Relaxed crystal structures

Bi2WO6 (Aea2), relaxed in HSEsol:
{"group": "Aea2", "cell": {"a": 5.426, "b": 16.46, "c": 5.456}, "sites": [["Bi", "8b", 0.0246, 0.1733, 0], ["W", "4a", 0, 0, 0.4602], ["O", "8b", 0.0786, 0.107, 0.3885], ["O", "8b", 0.2329, 0.2486, 0.7129], ["O", "8b", 0.2446, 0.4796, 0.1695]]}

RbBiZnTe3 (Cmcm), relaxed in HSE06:
{"group": "Cmcm", "cell": {"a": 4.479, "b": 16.395, "c": 11.804}, "sites": [["Rb", "4c", 0, 0.2556, 0.25], ["Bi", "4a", 0, 0, 0], ["Zn", "4c", 0, 0.5408, 0.25], ["Te", "4c", 0, 0.9401, 0.25], ["Te", "8f", 0, 0.3738, 0.5591]]}
